Relaxed structures from a DFT study of Ge on N's site in AlN (P63mc)

They can include metastable forms and reference structures, such as a clean host or a free molecule. Learned potentials proposed many of the starting structures, and made any amorphous part.

A periodic cell (Al80GeN79, charge +3, net moment 2 μB), relaxed in HSE06:
160
Lattice="-12.4285 0 0 6.2142 -5.3817 9.9579 -1.5536 13.4542 0" pbc="T T T"
Al -9.305 1.759 0.001
Al -6.215 1.797 0.033
Al -3.106 1.797 0.031
Al -4.653 4.481 0.01
Al -1.558 4.472 0
Al -3.097 7.178 0.007
Al -10.869 9.882 0
Al -7.746 9.887 0.012
Al -4.653 9.868 0.009
Al -1.555 9.868 0.012
Al -3.118 12.547 0.012
Al -12.434 12.556 0.003
Al -9.326 12.56 0.03
Al -6.211 12.567 0.023
Al -10.821 6.249 1.456
N -10.866 4.423 1.752
N -9.261 7.2 1.752
N -10.875 -0.907 1.896
N -7.77 -0.899 1.927
N -4.653 -0.891 1.923
N -1.553 -0.911 1.904
N -9.314 1.783 1.902
N -6.213 1.796 1.933
N -3.104 1.795 1.928
N -0.002 1.782 1.89
N -7.765 4.486 1.891
N -4.656 4.483 1.915
N -1.54 4.496 1.901
N -6.196 7.175 1.885
N -3.059 7.17 1.903
N -10.878 9.849 1.898
N -1.524 9.832 1.906
N -7.758 9.867 1.901
N -4.646 9.86 1.904
N 0.191 7.068 2.314
Al -9.317 3.582 2.445
Al 0.002 3.574 2.448
Al -7.756 6.281 2.444
Al -10.875 0.886 2.475
Al -7.761 0.895 2.506
Al -4.66 0.9 2.514
Al -1.555 0.885 2.487
Al -6.212 3.586 2.502
Al -3.102 3.587 2.496
Al -4.648 6.28 2.473
Al -1.553 6.253 2.548
Al -9.313 8.974 2.454
Al -6.204 8.967 2.48
Al -3.095 8.966 2.497
Al -10.879 11.658 2.491
Al -7.761 11.664 2.49
Al -4.659 11.655 2.496
Al -1.549 11.655 2.482
Al 0.023 8.987 2.552
Ge 1.254 6.447 3.877
N -9.332 -1.793 4.387
N -6.206 -1.777 4.394
N -3.114 -1.797 4.399
N -0.014 -1.756 4.378
N -7.752 0.899 4.428
N -4.667 0.909 4.447
N -1.573 0.892 4.389
N 1.551 0.896 4.376
N -0.042 3.549 4.358
N -9.327 3.572 4.355
N -6.23 3.585 4.427
N -3.109 3.596 4.4
N -7.769 6.292 4.354
N -4.694 6.279 4.369
N -1.655 6.289 4.443
N -9.317 9.028 4.363
N -6.221 8.967 4.381
N -3.112 8.974 4.401
N -0.059 9.061 4.446
Al -7.775 -0.912 4.958
Al -4.656 -0.901 4.977
Al -1.567 -0.891 4.966
Al 1.55 -0.893 4.977
Al -9.321 1.768 4.955
Al -6.215 1.798 5.009
Al -3.099 1.806 4.974
Al -0.018 1.75 4.959
Al 1.524 4.223 5.035
Al -7.792 4.498 4.957
Al -4.663 4.497 4.958
Al -1.567 4.486 5.001
Al -6.208 7.182 4.97
Al -3.209 7.189 5.002
Al -9.12 7.334 5.037
Al -7.745 9.902 4.965
Al -4.673 9.865 4.974
Al 1.543 9.893 5.012
Al -1.617 9.958 5.006
Al -0.431 7.431 5.229
N -6.226 -3.609 6.86
N -3.11 -3.611 6.868
N -0.011 -3.58 6.897
N 3.098 -3.589 6.901
N -7.783 -0.921 6.854
N -4.655 -0.922 6.903
N -1.544 -0.902 6.861
N 1.554 -0.893 6.879
N -3.083 1.803 6.9
N 0.016 1.808 6.855
N 3.091 1.811 6.853
N -7.795 4.506 6.852
N -4.651 4.515 6.853
N -1.542 4.499 6.886
N 1.545 4.495 6.864
N -9.344 7.181 6.866
N -6.233 7.17 6.871
N -3.117 7.182 6.894
N -0.053 7.21 6.988
N -6.201 1.792 7.067
Al -6.241 -1.823 7.431
Al -3.072 -1.83 7.431
Al -7.853 0.843 7.407
Al -4.581 0.851 7.405
Al -1.509 0.883 7.428
Al -3.104 3.623 7.436
Al -6.215 3.697 7.404
Al 0.005 -1.785 7.482
Al 3.094 -1.798 7.481
Al 1.551 0.897 7.466
Al -0.013 3.585 7.485
Al 3.11 3.592 7.479
Al -7.779 6.285 7.485
Al -4.672 6.299 7.482
Al -1.598 6.268 7.542
Al 1.528 6.291 7.476
Al -6.22 8.964 7.464
Al -3.112 8.972 7.491
Al -0.01 9.022 7.549
Al 3.092 8.984 7.493
N -6.253 -1.835 9.321
N -3.057 -1.837 9.322
N -1.489 0.878 9.316
N 4.639 0.872 9.326
Al -6.246 1.819 9.268
N -6.208 3.632 9.323
N -3.094 3.642 9.324
N -4.661 -4.488 9.364
N -1.54 -4.495 9.385
N 1.554 -4.47 9.418
N 4.646 -4.501 9.378
N 0.015 -1.799 9.377
N 3.11 -1.797 9.38
N 1.581 0.894 9.367
N 0.008 3.588 9.37
N 3.117 3.585 9.367
N -7.776 6.274 9.372
N -4.663 6.284 9.376
N -1.558 6.287 9.412
N 1.547 6.274 9.365
N -4.625 0.879 9.463
Al -4.654 -1.085 9.809
Al -2.94 1.881 9.811
Al -1.53 -0.909 9.943
Al -6.228 -3.625 9.953
Al 0.043 1.793 9.95

A periodic cell (Al80GeN79, charge +4, net moment 1 μB), relaxed in HSE06:
160
Lattice="-12.4285 0 0 6.2142 -5.3817 9.9579 -1.5536 13.4542 0" pbc="T T T"
Al -12.44 1.788 0.018
Al -9.32 1.795 -0.001
Al -6.217 1.799 0.043
Al -3.104 1.802 0.044
Al -3.105 7.167 0.011
Al -4.63 9.863 0
Al -12.436 12.57 0.008
Al -9.314 12.58 -0.001
Al -6.198 12.572 0.032
Al -3.107 12.561 0.021
Al -4.669 4.491 0.053
Al -1.546 4.493 0.053
Al -9.274 8.937 1.491
N -9.318 7.116 1.768
N -7.737 9.88 1.798
N -10.864 -0.91 1.901
N -7.775 -0.903 1.896
N -4.665 -0.903 1.92
N -1.552 -0.901 1.915
N -9.319 1.788 1.893
N -6.217 1.796 1.934
N -3.106 1.798 1.939
N -0.01 1.788 1.907
N -10.878 4.467 1.891
N -7.76 4.472 1.901
N -4.665 4.488 1.946
N -1.553 4.49 1.944
N -6.213 7.175 1.894
N -3.107 7.171 1.917
N 0.008 7.178 1.895
N -4.661 9.863 1.897
N -1.541 9.871 1.903
N -10.756 9.79 2.21
Al -10.873 6.25 2.441
Al -7.763 6.268 2.443
Al -0.037 8.949 2.426
Al -10.877 0.915 2.472
Al -7.772 0.903 2.496
Al -4.661 0.898 2.502
Al -1.557 0.895 2.504
Al -9.318 3.578 2.476
Al -6.21 3.588 2.517
Al -3.111 3.592 2.523
Al -0.004 3.579 2.495
Al -4.663 6.276 2.509
Al -1.555 6.277 2.499
Al -6.22 8.965 2.45
Al -3.116 8.964 2.464
Al -10.868 11.71 2.527
Al -7.779 11.659 2.462
Al -4.662 11.656 2.487
Al -1.551 11.673 2.483
Ge -10.17 9.03 3.885
N -6.251 -1.778 4.37
N -3.118 -1.806 4.387
N 0.016 -1.793 4.394
N -9.394 -1.633 4.42
N -7.773 0.91 4.392
N -4.66 0.9 4.405
N -1.56 0.889 4.406
N 1.531 0.981 4.369
N -9.317 3.595 4.379
N -6.195 3.594 4.437
N -0.024 3.595 4.396
N 1.525 6.229 4.362
N -7.767 6.267 4.354
N -4.67 6.282 4.434
N -1.54 6.307 4.406
N -6.252 8.977 4.363
N -3.108 8.967 4.366
N 0.154 8.988 4.4
N -3.114 3.601 4.455
Al -7.783 -0.851 5.017
Al -4.654 -0.88 4.966
Al -1.572 -0.902 4.977
Al 1.475 -0.737 4.98
Al -9.319 1.811 4.979
Al -6.218 1.785 4.97
Al -3.108 1.786 4.984
Al -0.027 1.818 4.973
Al 1.538 4.427 4.971
Al -7.762 4.458 4.964
Al -4.659 4.491 5.021
Al -1.549 4.502 4.983
Al -9.331 6.889 5.044
Al 0.012 7.143 5.019
Al -6.235 7.181 4.969
Al -3.104 7.181 4.97
Al -4.658 9.866 4.97
Al -1.638 9.891 4.977
Al -7.594 10.009 5.067
Al 1.02 10.364 5.392
N -6.242 -3.587 6.879
N -3.114 -3.6 6.864
N 0.037 -3.592 6.853
N -7.776 -0.894 6.907
N -4.674 -0.925 6.86
N -1.546 -0.929 6.867
N 1.565 -0.911 6.874
N -6.227 1.776 6.866
N -3.1 1.768 6.909
N 0.011 1.785 6.867
N 3.107 1.797 6.881
N -7.786 4.505 6.863
N -1.532 4.494 6.907
N 1.566 4.497 6.864
N -9.333 7.193 6.863
N -6.239 7.195 6.86
N -3.091 7.203 6.86
N 0.017 7.191 6.892
N 3.067 -3.531 7.048
N -4.648 4.484 7.07
Al -4.685 0.865 7.433
Al -1.519 0.858 7.437
Al -6.293 3.542 7.419
Al -3.032 3.543 7.419
Al 0.038 3.572 7.442
Al -4.659 6.381 7.416
Al -6.229 -1.776 7.504
Al -3.11 -1.802 7.463
Al 0.006 -1.795 7.487
Al -7.778 0.901 7.485
Al 1.561 0.904 7.481
Al 3.102 3.587 7.471
Al -7.763 6.286 7.486
Al -1.549 6.307 7.452
Al 1.544 6.27 7.499
Al -6.217 8.973 7.49
Al -3.103 8.987 7.472
Al 3.087 8.98 7.499
Al 3.121 -1.71 7.618
Al -0.027 8.945 7.574
N -4.697 0.853 9.325
N -1.507 0.852 9.327
N -6.243 3.566 9.346
N 0.052 3.57 9.332
Al -4.694 4.513 9.318
N -4.657 6.328 9.334
N -1.541 6.326 9.34
N -4.668 -4.481 9.372
N -1.545 -4.472 9.364
N 1.549 -4.481 9.432
N 4.652 -4.49 9.38
N -6.232 -1.807 9.384
N -3.105 -1.798 9.359
N 0.02 -1.809 9.376
N 1.565 0.885 9.374
N 4.659 0.892 9.382
N 3.122 3.582 9.372
N -7.766 6.282 9.372
N 1.557 6.278 9.382
N 3.109 -1.772 9.461
N -3.075 3.57 9.482
Al -3.101 1.611 9.818
Al -1.401 4.566 9.838
Al -6.22 1.771 9.944
Al 0.02 1.778 9.946
Al -4.671 -0.937 9.953
Al -1.536 -0.934 9.957
Al 4.652 4.492 9.951

A periodic cell (Al80GeN79, charge +5), relaxed in HSE06:
160
Lattice="-12.4285 0 0 6.2142 -5.3817 9.9579 -1.5536 13.4542 0" pbc="T T T"
Al -12.441 1.77 0.046
Al -9.313 1.77 -0.001
Al -6.22 1.79 0.009
Al -4.652 9.879 0.015
Al -1.565 9.861 0.048
Al -12.431 12.566 0.042
Al -6.207 12.573 0.01
Al -3.136 1.81 0.056
Al -3.123 12.556 0.051
Al -10.937 6.232 1.691
N -10.881 4.426 1.835
N -0.03 7.202 1.843
N -10.872 -0.891 1.921
N -7.784 -0.888 1.883
N -4.644 -0.876 1.902
N -1.556 -0.896 1.933
N -9.325 1.792 1.896
N -6.216 1.792 1.911
N -3.109 1.799 1.935
N 0 1.788 1.927
N -7.767 4.482 1.899
N -4.655 4.466 1.896
N -1.541 4.481 1.892
N -6.182 7.18 1.91
N -3.084 7.177 1.888
N -10.875 9.879 1.889
N -7.749 9.897 1.913
N -4.65 9.875 1.914
N -1.547 9.866 1.928
N -9.342 7.167 2.045
Al -7.687 6.248 2.399
Al -4.605 6.249 2.426
Al -6.191 8.984 2.444
Al -9.309 9.061 2.4
Al -7.762 11.732 2.436
Al -10.873 0.899 2.506
Al -7.77 0.905 2.484
Al -4.659 0.913 2.51
Al -1.562 0.897 2.514
Al -9.319 3.574 2.459
Al -6.204 3.575 2.49
Al -3.098 3.582 2.501
Al -0.009 3.576 2.483
Al -1.545 6.268 2.461
Al -3.1 8.967 2.486
Al 0.002 8.98 2.47
Al -10.878 11.679 2.495
Al -4.66 11.672 2.506
Al -1.554 11.669 2.502
Ge -9.718 6.954 4.103
N -6.214 -1.695 4.346
N -4.582 6.228 4.334
N -9.304 -1.819 4.392
N -3.122 -1.796 4.41
N 0.004 -1.788 4.396
N -7.766 0.917 4.391
N -4.659 0.927 4.421
N -1.563 0.898 4.419
N 1.559 0.902 4.402
N -9.313 3.614 4.369
N -6.231 3.62 4.403
N -3.086 3.583 4.412
N 0.006 3.596 4.388
N -1.513 6.271 4.373
N -7.846 6.376 4.397
N -9.278 8.862 4.396
N -6.247 8.948 4.377
N -3.105 8.958 4.387
N 0.031 8.972 4.373
Al -6.041 7.14 4.814
Al -7.706 10.039 4.809
Al -7.791 -0.864 4.969
Al -4.641 -0.851 4.988
Al -1.551 -0.898 4.984
Al 1.556 -0.9 4.984
Al -9.312 1.774 4.978
Al -6.218 1.806 4.992
Al -3.103 1.796 5.011
Al -0.01 1.763 4.989
Al -7.777 4.488 5.009
Al -4.642 4.451 4.973
Al -1.548 4.479 4.996
Al -3.084 7.174 4.965
Al -4.643 9.873 4.976
Al -1.567 9.895 4.972
Al 1.552 9.871 5.017
Al 1.56 4.237 5.071
Al -0.179 7.301 5.061
Al -8.091 7.893 5.817
N -6.374 7.2 6.74
N -7.828 9.712 6.737
N -3.121 -3.607 6.864
N -0.004 -3.598 6.864
N 3.085 -3.587 6.893
N -7.778 -0.922 6.859
N -4.68 -0.924 6.908
N -1.554 -0.9 6.884
N 1.548 -0.896 6.878
N -6.214 1.782 6.916
N 0.001 1.809 6.89
N 3.101 1.798 6.871
N -7.782 4.471 6.889
N -4.677 4.498 6.871
N -1.553 4.493 6.891
N 1.561 4.503 6.881
N -3.128 7.17 6.858
N 0.014 7.176 6.877
N -3.123 1.788 6.958
N -9.278 7.204 7
Al -6.251 -1.828 7.424
Al -3.091 -1.81 7.45
Al -7.787 0.876 7.449
Al -4.683 6.283 7.438
Al 0.001 -1.799 7.467
Al 3.084 -1.783 7.478
Al -4.679 0.875 7.482
Al -1.535 0.885 7.464
Al 1.551 0.891 7.467
Al -6.216 3.585 7.459
Al -3.115 3.613 7.463
Al -0.016 3.59 7.497
Al 3.113 3.562 7.503
Al -1.572 6.275 7.489
Al 1.568 6.291 7.487
Al -6.191 8.984 7.491
Al -3.106 8.969 7.464
Al -0.022 8.992 7.503
Al -7.792 6.167 7.621
Al 2.989 9.009 7.625
N -6.244 -1.856 9.31
N -3.087 -1.825 9.343
N 4.636 0.873 9.34
N -4.692 6.303 9.326
N -4.679 -4.491 9.357
N -1.554 -4.486 9.355
N 1.552 -4.48 9.379
N 4.639 -4.475 9.449
N 0.001 -1.804 9.365
N 3.101 -1.803 9.368
N -1.534 0.892 9.395
N 1.555 0.889 9.37
N -6.227 3.62 9.351
N -3.107 3.62 9.391
N 0.004 3.596 9.389
N 3.108 3.589 9.383
N -7.766 6.272 9.448
N -1.555 6.298 9.373
N 1.555 6.283 9.37
N -4.667 0.884 9.554
Al -3.048 1.833 9.803
Al -4.669 -1.043 9.868
Al -1.542 -0.925 9.941
Al 4.647 -0.919 9.945
Al 0.033 1.798 9.943
Al 3.099 1.785 9.949
Al -6.325 1.852 9.877
Al -4.683 4.518 9.938
Al -1.533 4.52 9.95
Al -3.122 7.189 9.943
Al 1.551 -0.912 9.951

A periodic cell (Al80GeN79, charge +5), relaxed in HSE06:
160
Lattice="-12.4285 0 0 6.2142 -5.3817 9.9579 -1.5536 13.4542 0" pbc="T T T"
Al -12.434 1.8 0.001
Al -6.202 1.797 0.042
Al -3.09 1.794 0.045
Al -4.653 4.476 0.043
Al -6.194 12.547 0.044
Al -3.111 12.565 0.008
Al -1.528 4.496 0.05
Al -9.252 8.923 1.687
N -9.312 7.118 1.839
N -7.726 9.888 1.837
N -10.887 -0.871 1.902
N -7.76 -0.888 1.886
N -4.658 -0.9 1.926
N -1.558 -0.893 1.906
N -9.296 1.8 1.872
N -6.208 1.794 1.924
N -3.1 1.796 1.929
N -0.012 1.807 1.892
N -10.868 4.477 1.899
N -7.746 4.476 1.892
N -4.66 4.476 1.923
N -1.547 4.49 1.932
N -3.113 7.148 1.884
N -6.206 7.167 1.881
N 0.003 7.172 1.899
N -4.676 9.864 1.879
N -1.581 9.865 1.904
N -10.849 9.856 2.043
Al -10.871 0.963 2.423
Al -3.158 8.933 2.419
Al -0.075 8.938 2.397
Al -1.57 11.672 2.437
Al -10.882 11.751 2.397
Al -7.758 0.912 2.492
Al -4.65 0.902 2.504
Al -1.553 0.904 2.497
Al -9.303 3.593 2.472
Al -6.204 3.584 2.513
Al -3.102 3.589 2.514
Al 0 3.594 2.493
Al -10.873 6.262 2.457
Al -7.746 6.262 2.46
Al -4.664 6.26 2.498
Al -1.561 6.27 2.496
Al -6.212 8.953 2.453
Al -7.762 11.666 2.464
Al -4.66 11.653 2.48
Ge -10.472 9.643 4.098
N 1.566 0.992 4.326
N -3.18 8.913 4.327
N -9.359 -1.904 4.39
N -6.239 -1.796 4.369
N -3.102 -1.812 4.381
N 0.04 -1.818 4.37
N -7.78 0.867 4.391
N -4.653 0.9 4.405
N -1.544 0.889 4.399
N -9.306 3.609 4.379
N -6.204 3.579 4.415
N -3.099 3.595 4.423
N -0.007 3.608 4.395
N -7.764 6.286 4.372
N -4.673 6.26 4.408
N -1.534 6.311 4.405
N 1.548 6.301 4.365
N -6.246 8.957 4.366
N 0.084 9.063 4.393
Al 1.498 -0.723 4.81
Al -1.722 9.827 4.808
Al -7.762 -0.897 5.013
Al -4.639 -0.877 4.965
Al -1.565 -0.895 4.969
Al -9.294 1.827 4.968
Al -6.212 1.782 4.982
Al -3.099 1.799 4.992
Al -0.015 1.826 4.96
Al -7.745 4.462 4.981
Al -4.655 4.469 5.009
Al -1.552 4.495 4.992
Al 1.551 4.46 4.964
Al -3.122 7.137 4.973
Al -6.211 7.164 4.987
Al 0.015 7.176 5.007
Al -4.676 9.86 4.96
Al -9.319 6.925 5.058
Al -7.583 9.985 5.053
Al 1.882 -2.872 5.812
N 0.166 -3.569 6.733
N 1.621 -1.054 6.732
N 0.034 1.752 6.85
N -6.222 -3.592 6.869
N -3.078 -3.597 6.853
N -7.742 -0.899 6.889
N -4.65 -0.917 6.857
N -1.53 -0.922 6.856
N -6.209 1.792 6.881
N -3.092 1.787 6.917
N 3.118 1.772 6.861
N -7.765 4.492 6.883
N -1.544 4.467 6.917
N 1.573 4.482 6.859
N -9.321 7.19 6.87
N -6.209 7.18 6.883
N -3.084 7.186 6.869
N 0.023 7.158 6.885
N 3.069 -3.562 6.995
N -4.641 4.483 6.953
Al -4.665 0.878 7.448
Al -1.526 0.875 7.443
Al 1.582 0.873 7.435
Al 0.034 3.556 7.439
Al -3.075 8.97 7.435
Al -6.19 -1.779 7.495
Al -3.097 -1.797 7.458
Al -0.014 -1.786 7.486
Al -7.75 0.904 7.474
Al -6.224 3.577 7.46
Al -3.087 3.57 7.479
Al 3.113 3.572 7.46
Al 1.557 6.247 7.493
Al -7.747 6.277 7.489
Al -4.648 6.303 7.458
Al -1.543 6.271 7.456
Al -6.19 8.963 7.481
Al 3.097 8.977 7.479
Al 3.225 -1.755 7.621
Al 0.031 8.854 7.617
N -1.513 -4.464 9.323
N 0.032 -1.813 9.349
N 1.567 0.849 9.322
N -4.678 0.865 9.345
N -1.516 0.861 9.334
N 0.038 3.559 9.331
N -1.532 6.305 9.349
N -4.652 -4.468 9.365
N 1.559 -4.497 9.443
N 4.661 -4.485 9.363
N -6.214 -1.798 9.372
N -3.091 -1.791 9.351
N 3.128 -1.782 9.445
N 4.668 0.886 9.367
N -6.228 3.582 9.391
N 3.11 3.566 9.361
N -7.767 6.282 9.381
N -4.655 6.31 9.386
N 1.561 6.273 9.375
N -3.097 3.578 9.557
Al -4.714 4.525 9.801
Al -3.081 -3.576 9.934
Al -3.096 1.65 9.87
Al -6.216 1.768 9.943
Al 0.026 1.766 9.932
Al 3.109 1.763 9.94
Al -1.433 4.535 9.87
Al 1.57 4.472 9.941
Al 4.632 4.483 9.937
Al -6.229 7.206 9.942
Al -3.077 7.205 9.934
Al -4.655 -0.926 9.957
Al -1.53 -0.923 9.954

A periodic cell (Al80GeN79, charge +3, net moment 2 μB), relaxed in HSE06:
160
Lattice="-12.4285 0 0 6.2142 -5.3817 9.9579 -1.5536 13.4542 0" pbc="T T T"
Al -12.443 1.786 0.016
Al -9.33 1.795 0.007
Al -6.223 1.799 0.034
Al -3.107 1.806 0.027
Al -10.892 4.45 -0.001
Al -7.756 4.452 0.005
Al -4.666 4.49 0.037
Al -1.556 4.49 0.035
Al -12.436 7.165 0.004
Al -3.103 7.174 0.015
Al -1.547 9.871 0.011
Al -12.434 12.562 0.016
Al -9.319 12.575 0.004
Al -6.196 12.58 0.016
Al -3.103 12.561 0.013
Al -9.271 8.942 1.46
N -9.317 7.116 1.757
N -7.711 9.893 1.756
N -10.849 -0.929 1.91
N -7.774 -0.911 1.902
N -4.655 -0.894 1.905
N -1.542 -0.901 1.908
N -9.325 1.786 1.9
N -6.22 1.794 1.931
N -3.103 1.802 1.927
N -0.003 1.782 1.908
N -10.881 4.475 1.894
N -7.765 4.476 1.906
N -4.663 4.489 1.937
N -1.554 4.488 1.932
N -6.215 7.179 1.895
N -3.106 7.176 1.919
N 0.01 7.189 1.905
N -4.646 9.869 1.889
N -1.509 9.863 1.907
N -10.688 9.761 2.318
Al -7.767 6.275 2.449
Al -6.206 8.974 2.448
Al -10.875 0.894 2.486
Al -7.775 0.897 2.495
Al -4.658 0.903 2.494
Al -1.556 0.894 2.501
Al -9.325 3.579 2.479
Al -6.211 3.589 2.51
Al -3.11 3.594 2.518
Al -0.005 3.579 2.491
Al -10.876 6.267 2.452
Al -4.662 6.28 2.506
Al -1.552 6.28 2.5
Al -3.098 8.973 2.478
Al -7.763 11.667 2.458
Al -4.654 11.661 2.484
Al -1.546 11.659 2.501
Al -0.003 8.947 2.552
Al -10.855 11.681 2.557
Ge -9.624 9.141 3.882
N -3.118 -1.794 4.386
N -0.009 -1.787 4.405
N -6.213 -1.733 4.367
N -7.782 0.901 4.391
N -4.656 0.916 4.398
N -1.564 0.896 4.403
N 1.536 0.937 4.382
N -9.327 3.59 4.38
N -6.203 3.592 4.432
N -0.023 3.586 4.393
N 1.508 6.243 4.362
N -7.777 6.265 4.359
N -4.68 6.278 4.431
N -1.559 6.289 4.404
N -6.219 8.985 4.358
N -3.144 8.972 4.374
N -0.106 8.982 4.447
N -9.384 -1.7 4.45
N -3.118 3.602 4.451
Al -7.783 -0.868 5.016
Al -4.642 -0.859 4.969
Al -1.57 -0.896 4.979
Al 1.486 -0.803 5.01
Al -9.329 1.801 4.981
Al -6.225 1.781 4.963
Al -3.107 1.793 4.981
Al -0.017 1.802 4.97
Al 1.532 4.444 4.963
Al -7.772 4.461 4.96
Al -4.666 4.491 5.013
Al -1.55 4.5 4.978
Al -9.355 6.916 5.039
Al -6.242 7.191 4.962
Al -3.113 7.19 4.962
Al -0.017 7.179 5.005
Al -4.659 9.875 4.975
Al -1.659 9.883 5.007
Al -7.57 10.027 5.041
Al 1.119 10.124 5.233
N -6.24 -3.58 6.87
N -3.13 -3.591 6.875
N -0.014 -3.579 6.898
N -7.781 -0.896 6.905
N -4.676 -0.916 6.864
N -1.561 -0.918 6.872
N 1.539 -0.887 6.902
N -6.233 1.773 6.858
N -3.105 1.772 6.907
N 0.006 1.791 6.865
N 3.103 1.8 6.884
N -7.788 4.504 6.857
N -1.533 4.497 6.904
N 1.566 4.501 6.86
N -9.334 7.188 6.868
N -6.245 7.199 6.856
N -3.101 7.209 6.857
N 0.008 7.192 6.891
N 3.05 -3.551 6.992
N -4.652 4.485 7.071
Al -4.692 0.871 7.435
Al -1.522 0.863 7.435
Al -6.303 3.536 7.411
Al -3.031 3.544 7.409
Al 0.04 3.576 7.432
Al -1.555 6.316 7.44
Al -4.666 6.39 7.408
Al -6.233 -1.777 7.498
Al -3.117 -1.797 7.469
Al -0.008 -1.789 7.496
Al -7.785 0.895 7.485
Al 1.555 0.908 7.486
Al 3.101 3.591 7.47
Al -7.768 6.285 7.483
Al 1.536 6.278 7.49
Al -6.229 8.978 7.489
Al -3.122 8.992 7.487
Al -0.048 8.961 7.547
Al 3.078 8.984 7.48
Al 3.094 -1.739 7.553
N -4.703 0.858 9.325
N -1.507 0.856 9.326
N -6.24 3.565 9.331
N 0.061 3.571 9.321
Al -4.696 4.512 9.273
N -4.659 6.325 9.328
N -1.545 6.335 9.329
N -4.673 -4.487 9.376
N -1.56 -4.477 9.38
N 1.546 -4.474 9.417
N 4.651 -4.487 9.369
N -6.232 -1.808 9.382
N -3.112 -1.795 9.368
N 0.01 -1.802 9.389
N 3.104 -1.777 9.422
N 1.565 0.895 9.382
N 4.66 0.896 9.384
N 3.131 3.588 9.371
N -7.762 6.278 9.371
N 1.558 6.281 9.375
N -3.075 3.572 9.467
Al -3.104 1.608 9.814
Al -1.391 4.574 9.815
Al 0.02 1.784 9.947
Al 1.592 4.486 9.954

A periodic cell (Al80GeN79, charge +2, net moment 3 μB), relaxed in HSE06:
160
Lattice="-12.4285 0 0 6.2142 -5.3817 9.9579 -1.5536 13.4542 0" pbc="T T T"
Al -12.436 1.777 0.002
Al -6.218 1.796 0.01
Al -3.113 1.803 0.018
Al -7.762 9.884 0.011
Al -4.664 9.871 0.002
Al -1.562 9.884 0.008
Al -12.426 12.563 0.005
Al -9.323 12.561 0.009
Al -6.211 12.565 0.006
Al -3.118 12.559 0.004
Al -10.877 6.28 1.654
N -10.876 4.422 1.787
N -9.269 7.21 1.786
N -0.055 7.21 1.786
N -10.874 -0.9 1.898
N -7.769 -0.901 1.904
N -4.658 -0.889 1.902
N -1.563 -0.897 1.899
N -9.318 1.784 1.891
N -6.217 1.796 1.906
N -3.11 1.802 1.91
N -0.004 1.784 1.898
N -7.776 4.489 1.893
N -4.663 4.482 1.899
N -1.548 4.49 1.894
N -6.212 7.176 1.89
N -3.113 7.177 1.891
N -10.877 9.858 1.89
N -7.765 9.875 1.903
N -4.663 9.872 1.898
N -1.559 9.873 1.898
Al -10.874 0.891 2.478
Al -7.763 0.892 2.485
Al -4.662 0.903 2.495
Al -1.565 0.894 2.484
Al -9.321 3.575 2.458
Al -6.217 3.587 2.488
Al -3.108 3.59 2.491
Al -0.003 3.577 2.46
Al -7.763 6.283 2.46
Al -4.663 6.275 2.471
Al -1.562 6.284 2.46
Al -9.317 8.979 2.464
Al -6.212 8.971 2.477
Al -3.112 8.973 2.477
Al -0.008 8.979 2.464
Al -10.877 11.659 2.484
Al -7.761 11.672 2.485
Al -4.667 11.664 2.492
Al -1.559 11.67 2.477
Ge 1.549 6.275 4.093
N -9.323 -1.799 4.383
N -6.197 -1.768 4.389
N -3.118 -1.794 4.396
N -0.011 -1.766 4.375
N -7.748 0.88 4.389
N -4.66 0.907 4.402
N -1.582 0.886 4.388
N 1.553 0.892 4.383
N -9.298 3.532 4.371
N -0.027 3.533 4.372
N -6.221 3.586 4.395
N -3.104 3.591 4.396
N -7.719 6.284 4.373
N -4.662 6.269 4.369
N -1.606 6.286 4.373
N -9.291 9.023 4.376
N -6.213 8.967 4.383
N -3.111 8.973 4.384
N -0.035 9.024 4.376
Al -7.767 -0.909 4.965
Al -4.654 -0.877 4.988
Al -1.568 -0.898 4.967
Al 1.553 -0.902 4.972
Al -9.294 1.732 4.966
Al -0.03 1.731 4.964
Al -6.21 1.792 4.984
Al -3.115 1.799 4.985
Al -7.769 4.483 4.976
Al -4.663 4.483 4.964
Al -1.555 4.486 4.977
Al -6.163 7.18 4.972
Al -3.162 7.183 4.972
Al -7.729 9.92 4.967
Al -4.664 9.87 4.971
Al -1.594 9.928 4.972
Al 1.551 9.876 4.985
Al 1.552 4.102 5.121
Al -9.004 7.367 5.121
Al -0.324 7.37 5.123
N -6.216 -3.595 6.863
N -3.108 -3.599 6.866
N -0.001 -3.586 6.87
N 3.104 -3.591 6.88
N -7.776 -0.905 6.86
N -4.66 -0.889 6.911
N -1.549 -0.903 6.861
N 1.551 -0.898 6.871
N -6.212 1.793 6.909
N -3.112 1.795 6.909
N 0.003 1.797 6.861
N 3.101 1.797 6.862
N -7.781 4.493 6.87
N -4.662 4.499 6.86
N -1.543 4.495 6.871
N 1.552 4.453 6.925
N -9.298 7.194 6.926
N -6.217 7.175 6.87
N -3.106 7.176 6.869
N -0.028 7.196 6.927
Al -6.232 -1.802 7.442
Al -3.09 -1.809 7.439
Al -7.785 0.882 7.439
Al -1.54 0.883 7.44
Al -6.214 3.611 7.436
Al -3.11 3.613 7.438
Al 0.001 -1.791 7.467
Al 3.1 -1.791 7.465
Al -4.661 0.899 7.485
Al 1.551 0.892 7.461
Al -0.029 3.571 7.503
Al 3.132 3.572 7.503
Al -7.745 6.269 7.506
Al -4.661 6.285 7.469
Al -1.58 6.269 7.508
Al 1.55 6.28 7.461
Al -6.214 8.97 7.466
Al -3.107 8.97 7.468
Al -0.003 9.006 7.511
Al 3.102 9.002 7.508
N -6.246 -1.82 9.332
N -3.078 -1.821 9.331
N -1.521 0.883 9.33
N 4.624 0.884 9.329
N -6.223 3.631 9.328
N -3.101 3.631 9.33
N -4.664 -4.483 9.363
N -1.546 -4.491 9.364
N 1.553 -4.475 9.388
N 4.649 -4.482 9.385
N 0.002 -1.798 9.365
N 3.101 -1.795 9.364
N 1.552 0.893 9.358
N -0.008 3.586 9.382
N 3.111 3.587 9.382
N -7.77 6.288 9.383
N -4.661 6.289 9.364
N -1.554 6.286 9.385
N 1.549 6.279 9.354
N -4.662 0.899 9.498
Al -4.661 -1.017 9.841
Al -6.319 1.857 9.841
Al -3.005 1.857 9.841
Al -3.097 -3.609 9.949
Al -1.545 -0.905 9.944
Al 4.648 -0.903 9.945
Al -4.662 4.5 9.944
Al 1.551 -0.901 9.955
Al 0.014 1.789 9.955
Al 3.089 1.79 9.955
